Relaxed structures from a DFT study of an adatom of O on free-standing monolayer SnS (puckered)

They can include metastable forms and reference structures, such as a clean host or a free molecule. Learned potentials proposed many of the starting structures, and made any amorphous part.

A slab (OS50Sn50), relaxed in rev-vdW-DF2:
101
Lattice="20.2639 0 0 0 21.2164 0 0 0 19" pbc="T T F"
Sn 16.238 0.264 7.346
Sn 20.237 0.264 7.347
Sn 16.292 4.243 7.332
Sn 20.181 4.242 7.331
Sn 4.033 0.043 7.403
Sn 12.177 0.044 7.403
Sn 8.105 0.05 7.413
S 18.236 2.446 7.358
Sn 4.046 4.291 7.361
Sn 8.105 4.288 7.396
Sn 12.164 4.291 7.362
Sn 0.001 8.503 7.389
Sn 4.048 8.546 7.411
Sn 8.105 8.536 7.412
Sn 12.163 8.546 7.412
Sn 16.209 8.503 7.389
Sn 0.005 12.759 7.435
Sn 4.069 12.792 7.447
Sn 12.142 12.793 7.449
Sn 16.205 12.759 7.436
Sn 0.038 17.007 7.427
Sn 16.173 17.008 7.428
Sn 8.106 12.852 7.472
Sn 8.106 17.04 7.451
Sn 4.047 17.104 7.482
Sn 12.165 17.106 7.484
S 2.021 2.471 7.746
S 14.188 2.472 7.746
S 18.236 19.568 7.709
S 6.071 2.492 7.766
S 10.139 2.493 7.766
S 6.087 6.735 7.766
S 10.123 6.735 7.767
S 18.237 6.706 7.763
S 2.046 6.757 7.758
S 14.164 6.758 7.758
S 2.038 10.981 7.803
S 6.087 11.026 7.821
S 10.125 11.026 7.822
S 14.173 10.981 7.805
S 18.237 10.984 7.804
S 18.237 15.239 7.822
S 6.061 15.251 7.833
S 10.151 15.251 7.835
S 2.004 19.49 7.794
S 6.084 19.465 7.816
S 10.127 19.465 7.817
S 14.206 19.49 7.794
S 2.006 15.261 7.858
S 14.206 15.263 7.86
S 0.057 0.4 9.913
S 16.152 0.399 9.912
S 4.038 4.606 9.923
S 12.173 4.607 9.924
S 16.219 4.55 9.928
S 20.256 4.55 9.928
S 4.027 0.387 9.97
S 8.105 0.404 9.973
S 12.182 0.388 9.97
S 8.105 4.604 9.966
S 0.002 8.826 9.96
S 16.21 8.826 9.961
S 4.075 8.854 9.983
S 8.105 8.851 9.983
S 12.135 8.854 9.985
S 0.012 13.074 10.008
S 4.043 13.116 10.024
S 12.168 13.117 10.027
S 16.199 13.074 10.01
S 8.105 13.151 10.043
S 4.034 17.403 10.043
S 8.105 17.355 10.022
S 12.177 17.404 10.045
S 16.239 17.392 10.049
S 20.236 17.39 10.05
Sn 18.238 18.828 10.037
Sn 6.07 2.192 10.337
Sn 10.138 2.192 10.337
Sn 1.966 2.275 10.334
Sn 14.242 2.274 10.334
Sn 18.237 6.288 10.338
Sn 1.955 6.361 10.322
Sn 6.06 6.401 10.332
Sn 10.15 6.401 10.333
Sn 14.255 6.361 10.321
Sn 2.025 10.609 10.367
Sn 6.083 10.645 10.38
Sn 10.127 10.645 10.381
Sn 14.186 10.609 10.369
Sn 18.238 10.592 10.366
Sn 18.238 14.811 10.386
Sn 2.059 14.852 10.413
Sn 14.152 14.852 10.414
Sn 6.086 14.956 10.399
Sn 10.124 14.956 10.4
Sn 6.073 19.171 10.39
Sn 10.137 19.171 10.39
Sn 2.063 19.356 10.373
Sn 14.148 19.358 10.373
Sn 18.236 0.74 11.511
O 18.238 19.895 11.669

A slab (OS50Sn50, charge -1, net moment 1 μB), relaxed in r2SCAN+rVV10:
101
Lattice="19.7938 0 0 0 21.7673 0 0 0 19" pbc="T T F"
Sn 3.895 4.291 7.23
Sn 11.943 4.291 7.23
Sn 7.919 4.353 7.208
Sn 3.911 8.688 7.221
Sn 7.919 8.691 7.193
Sn 11.927 8.688 7.221
Sn 7.919 13.043 7.222
Sn 15.953 4.146 7.268
Sn 19.678 4.146 7.268
Sn 15.868 8.652 7.265
Sn 19.763 8.652 7.264
Sn 3.95 13.06 7.254
Sn 11.888 13.06 7.254
Sn 15.854 13.107 7.339
Sn 19.777 13.107 7.339
Sn 3.976 17.43 7.326
Sn 7.919 17.394 7.275
Sn 11.862 17.429 7.326
Sn 3.957 21.756 7.308
Sn 7.918 21.755 7.267
Sn 11.88 21.756 7.308
Sn 0.052 17.478 7.446
Sn 15.786 17.478 7.446
Sn 15.906 21.763 7.456
Sn 19.725 21.764 7.456
S 5.908 6.967 7.607
S 9.93 6.968 7.607
S 5.939 11.305 7.63
S 9.899 11.305 7.63
S 17.816 2.434 7.71
S 1.955 2.508 7.722
S 13.882 2.509 7.723
S 5.937 2.633 7.667
S 9.901 2.633 7.667
S 17.816 6.918 7.708
S 1.956 6.958 7.667
S 13.882 6.958 7.667
S 1.944 11.361 7.694
S 13.894 11.361 7.694
S 17.816 11.365 7.745
S 5.948 15.656 7.691
S 9.889 15.656 7.691
S 5.96 20.024 7.729
S 9.878 20.025 7.729
S 2.009 15.674 7.761
S 13.828 15.674 7.761
S 2.026 20.019 7.801
S 13.811 20.019 7.801
S 17.816 15.799 7.877
S 17.816 19.984 8.078
S 3.944 4.787 9.736
S 7.919 4.841 9.722
S 11.894 4.787 9.736
S 3.952 9.149 9.743
S 7.919 9.111 9.715
S 11.886 9.149 9.743
S 4.003 0.477 9.825
S 7.919 0.484 9.78
S 11.835 0.477 9.825
S -0.001 4.706 9.801
S 15.839 4.706 9.802
S -0.001 9.133 9.791
S 15.839 9.133 9.791
S 3.996 13.449 9.78
S 11.841 13.449 9.78
S 7.919 13.452 9.752
S 4.042 17.833 9.85
S 7.919 17.813 9.807
S 11.795 17.833 9.849
S 0.008 13.526 9.879
S 15.83 13.526 9.879
S 0.166 0.348 9.955
S 15.672 0.347 9.956
S 0.274 17.783 9.997
S 15.563 17.783 9.997
Sn 5.914 6.546 10.137
Sn 9.924 6.546 10.137
Sn 5.952 2.217 10.206
Sn 9.885 2.217 10.206
Sn 17.816 6.388 10.236
Sn 1.918 6.465 10.192
Sn 13.92 6.464 10.192
Sn 1.975 10.858 10.213
Sn 5.94 10.866 10.158
Sn 9.897 10.866 10.158
Sn 13.863 10.859 10.213
Sn 5.954 15.194 10.214
Sn 9.883 15.194 10.214
Sn 1.977 2.217 10.276
Sn 13.861 2.216 10.276
Sn 17.816 10.835 10.253
Sn 2.035 15.225 10.29
Sn 13.803 15.225 10.29
Sn 5.98 19.568 10.254
Sn 9.857 19.569 10.254
Sn 2.111 19.679 10.344
Sn 13.726 19.679 10.344
Sn 17.816 15.199 10.359
Sn 17.816 19.119 10.487
Sn 17.816 0.802 11.434
O 17.816 20.589 11.807

A slab (OS50Sn50, charge -1, net moment 1 μB), relaxed in rev-vdW-DF2:
101
Lattice="20.2639 0 0 0 21.2164 0 0 0 19" pbc="T T F"
Sn 16.312 4.401 7.181
Sn 20.154 4.405 7.178
S 18.238 6.637 7.182
Sn 16.283 8.437 7.234
Sn 20.191 8.437 7.231
S 18.235 2.541 7.296
Sn 4.01 4.251 7.32
Sn 8.107 4.279 7.343
Sn 12.202 4.255 7.321
Sn 4.035 8.521 7.31
Sn 8.106 8.526 7.335
Sn 12.175 8.524 7.314
Sn 16.214 12.747 7.329
Sn 20.26 12.745 7.328
Sn 8.105 0.04 7.378
Sn 0.021 0.053 7.38
Sn 4.033 0.105 7.391
Sn 12.175 0.1 7.389
Sn 16.187 0.054 7.381
Sn 4.042 12.784 7.36
Sn 8.104 12.786 7.376
Sn 12.169 12.784 7.362
Sn -0.001 17.021 7.374
Sn 4.06 17.035 7.388
Sn 12.149 17.033 7.389
Sn 16.21 17.022 7.376
Sn 8.105 17.07 7.404
S 2.03 6.706 7.638
S 14.179 6.71 7.643
S 2.015 2.462 7.696
S 6.082 2.479 7.726
S 10.131 2.481 7.726
S 14.193 2.46 7.698
S 6.077 6.732 7.682
S 10.135 6.732 7.685
S 2.036 10.988 7.682
S 6.079 10.98 7.709
S 10.13 10.982 7.711
S 14.175 10.988 7.683
S 18.237 10.952 7.672
S 2.03 15.228 7.733
S 6.083 15.242 7.748
S 10.125 15.24 7.749
S 14.18 15.228 7.736
S 18.237 15.231 7.729
S 18.236 19.47 7.746
S 2.023 19.476 7.75
S 6.077 19.466 7.754
S 10.134 19.465 7.756
S 14.187 19.474 7.75
S 16.227 4.552 9.782
S 20.244 4.551 9.779
S 16.238 8.758 9.827
S 20.237 8.759 9.825
S 8.106 0.38 9.943
S 4.023 4.618 9.877
S 8.106 4.627 9.898
S 12.188 4.618 9.879
S 4.027 8.827 9.875
S 8.105 8.846 9.902
S 12.181 8.831 9.879
S 4.055 13.09 9.928
S 8.103 13.091 9.943
S 12.155 13.089 9.93
S 16.215 13.074 9.897
S 20.26 13.074 9.895
S 0.008 17.337 9.941
S 16.202 17.336 9.943
S 0.005 0.37 9.979
S 4.046 0.388 9.952
S 12.164 0.388 9.951
S 16.204 0.367 9.981
Sn 18.236 2.054 10.016
S 4.044 17.354 9.955
S 8.105 17.357 9.972
S 12.164 17.351 9.957
Sn 1.914 6.416 10.205
Sn 6.052 6.408 10.247
Sn 10.159 6.408 10.249
Sn 14.296 6.417 10.21
Sn 18.237 10.503 10.238
Sn 1.94 10.568 10.237
Sn 14.271 10.569 10.238
Sn 6.064 2.179 10.294
Sn 10.147 2.179 10.294
Sn 1.997 2.279 10.278
Sn 14.213 2.276 10.279
Sn 6.052 10.629 10.266
Sn 10.157 10.632 10.268
Sn 18.237 14.848 10.287
Sn 2.016 14.863 10.293
Sn 6.072 14.891 10.307
Sn 10.136 14.89 10.308
Sn 14.194 14.863 10.295
Sn 2.029 19.149 10.314
Sn 14.18 19.148 10.314
Sn 18.237 19.107 10.308
Sn 6.074 19.17 10.316
Sn 10.135 19.167 10.318
Sn 18.237 5.009 11.509
O 18.24 2.994 11.822

A slab (OS50Sn50, charge -2), relaxed in rev-vdW-DF2:
101
Lattice="20.2639 0 0 0 21.2164 0 0 0 19" pbc="T T F"
Sn 8.12 8.492 7.025
Sn 12.146 8.492 7.026
Sn 0 8.529 7.131
Sn 4.067 8.507 7.091
Sn 16.198 8.505 7.092
Sn 8.109 12.755 7.064
Sn 12.155 12.754 7.062
Sn 4.056 4.221 7.214
Sn 8.084 4.189 7.22
Sn 12.184 4.187 7.222
Sn 16.211 4.218 7.218
Sn 0 12.838 7.23
Sn 4.044 12.815 7.172
Sn 16.22 12.814 7.169
Sn 0.001 4.226 7.256
Sn 8.091 17.058 7.325
Sn 12.171 17.056 7.323
Sn 8.036 0.011 7.426
Sn 12.228 0.01 7.426
S 10.133 6.693 7.432
S 10.132 10.921 7.367
S 6.074 10.988 7.429
S 14.189 10.986 7.428
Sn 4.029 17.003 7.433
Sn 16.234 17.004 7.432
S 2.03 6.74 7.507
S 6.084 6.719 7.471
S 14.182 6.717 7.472
S 18.235 6.738 7.509
S 2.019 11.003 7.51
S 18.245 11.002 7.51
S 6.109 15.204 7.587
S 14.153 15.203 7.586
S 10.13 15.278 7.576
Sn -0.001 17.127 7.588
Sn 0.002 21.05 7.573
Sn 3.846 21.111 7.621
Sn 16.42 21.107 7.626
S 6.059 2.419 7.693
S 10.133 2.411 7.652
S 14.208 2.415 7.696
S 2.053 2.512 7.727
S 18.215 2.508 7.731
S 2.02 15.206 7.754
S 18.243 15.205 7.751
S 10.131 19.465 7.755
S 6.004 19.437 7.858
S 14.259 19.434 7.856
S 1.914 19.393 8.395
S 18.355 19.392 8.399
S 4.079 8.876 9.638
S 8.113 8.858 9.561
S 12.151 8.857 9.562
S 16.186 8.875 9.638
S 8.161 12.983 9.609
S 12.1 12.982 9.607
S 4.097 4.712 9.743
S 8.127 4.67 9.737
S 12.139 4.669 9.739
S 16.17 4.709 9.748
S 0.001 8.874 9.684
S 4.1 13.011 9.732
S 16.164 13.01 9.73
S 0.001 4.733 9.784
S 0 13.01 9.809
S 8.118 17.291 9.908
S 12.141 17.289 9.906
S 8.1 0.382 9.974
S 12.165 0.38 9.974
S 0.008 0.704 9.981
Sn 10.134 6.491 10.02
Sn 6.115 10.686 10.003
Sn 10.133 10.702 9.958
Sn 14.15 10.685 10.003
S 4.207 17.038 9.98
S 16.049 17.033 9.979
S 4.038 0.465 10.117
S 16.232 0.458 10.122
Sn 2.059 6.498 10.084
Sn 6.121 6.495 10.055
Sn 14.146 6.493 10.056
Sn 18.206 6.495 10.086
Sn 2.046 10.664 10.068
Sn 18.218 10.663 10.068
Sn 10.131 14.755 10.106
Sn 10.134 2.177 10.234
Sn 6.031 14.896 10.167
Sn 14.229 14.892 10.167
S 0.002 16.978 10.157
Sn 6.056 2.206 10.282
Sn 14.213 2.2 10.284
Sn 2.025 2.339 10.327
Sn 18.247 2.332 10.33
Sn 2.019 14.821 10.3
Sn 18.242 14.816 10.296
Sn 10.131 19.1 10.297
Sn 6.023 18.97 10.385
Sn 14.234 18.969 10.383
Sn 1.748 18.992 11.14
Sn 18.502 18.971 11.139
O 20.254 19.549 11.975
